Relaxed crystal structures

SrF2 (Pnma), relaxed in r2SCAN+rVV10:
{"group": "Pnma", "cell": {"a": 6.241, "b": 3.754, "c": 7.392}, "sites": [["Sr", "4c", 0.2482, 0.25, 0.1159], ["F", "4c", 0.8566, 0.25, 0.0704], ["F", "4c", 0.4723, 0.25, 0.8304]]}

SrHgF4 (Pmc21), relaxed in r2SCAN+rVV10:
{"group": "Pmc2_1", "cell": {"a": 3.659, "b": 7.266, "c": 6.118}, "sites": [["Hg", "2a", 0, 0.8671, 0.248], ["Sr", "2b", 0.5, 0.6346, 0.7423], ["F", "2a", 0, 0.8337, 0.8512], ["F", "2b", 0.5, 0.6911, 0.1395], ["F", "2a", 0, 0.5677, 0.4591], ["F", "2b", 0.5, 0.909, 0.5058]]}

SrHgCdF6 (P-6), relaxed in r2SCAN+rVV10:
{"group": "P-6", "cell": {"a": 6.134, "c": 3.523}, "sites": [["Cd", "1b", 0, 0, 0.5], ["Sr", "1c", "1/3", "2/3", 0], ["Hg", "1e", "2/3", "1/3", 0], ["F", "3j", 0.2593, 0.0206, 0], ["F", "3k", 0.5928, -0.0092, 0.5]]}

SrHg2F6 (P-6), relaxed in r2SCAN+rVV10:
{"group": "P-6", "cell": {"a": 6.176, "c": 3.579}, "sites": [["Hg", "1b", 0, 0, 0.5], ["Sr", "1c", "1/3", "2/3", 0], ["Hg", "1e", "2/3", "1/3", 0], ["F", "3j", 0.2645, 0.0224, 0], ["F", "3k", 0.585, -0.01, 0.5]]}

SrHgCdF6 (P-6), relaxed in r2SCAN:
{"group": "P-6", "cell": {"a": 6.159, "c": 3.551}, "sites": [["Cd", "1b", 0, 0, 0.5], ["Sr", "1c", "1/3", "2/3", 0], ["Hg", "1e", "2/3", "1/3", 0], ["F", "3j", 0.2604, 0.0218, 0], ["F", "3k", 0.5935, -0.0108, 0.5]]}

SrHgCdF6 (P-62c), relaxed in r2SCAN+rVV10:
{"group": "P-62c", "cell": {"a": 6.153, "c": 6.991}, "sites": [["Cd", "2a", 0, 0, 0], ["Sr", "2c", "1/3", "2/3", 0.25], ["Hg", "2d", "2/3", "1/3", 0.25], ["F", "6h", 0.2573, 0.0177, 0.25], ["F", "6g", 0.5951, 0, 0]]}

SrHgCdF6 (Imm2), relaxed in r2SCAN+rVV10:
{"group": "Imm2", "cell": {"a": 3.938, "b": 5.562, "c": 11.716}, "sites": [["Sr", "2a", 0, 0, 0], ["Hg", "2a", 0, 0, 0.3301], ["Cd", "2a", 0, 0, 0.667], ["F", "4d", 0, 0.2629, 0.1691], ["F", "4d", 0, 0.2379, 0.5027], ["F", "4d", 0, 0.2504, 0.826]]}
